Relaxed crystal structures

CdAl4As4S (P1), relaxed in r2SCAN:
{"group": "P1", "cell": {"a": 6.967, "b": 6.995, "c": 5.715, "alpha": 65.66, "beta": 65.62, "gamma": 80.02}, "sites": [["Cd", "1a", 0, 0, 0], ["Al", "1a", 0.2119, 0.603, 0.5997], ["Al", "1a", 0.4097, 0.2108, 0.1821], ["Al", "1a", 0.6011, 0.8061, 0.7909], ["Al", "1a", 0.8078, 0.4122, 0.3902], ["S", "1a", 0.1133, 0.3303, 0.0515], ["As", "1a", 0.3179, 0.9072, 0.6176], ["As", "1a", 0.5066, 0.5046, 0.242], ["As", "1a", 0.6912, 0.1134, 0.8242], ["As", "1a", 0.9063, 0.6861, 0.4764]]}
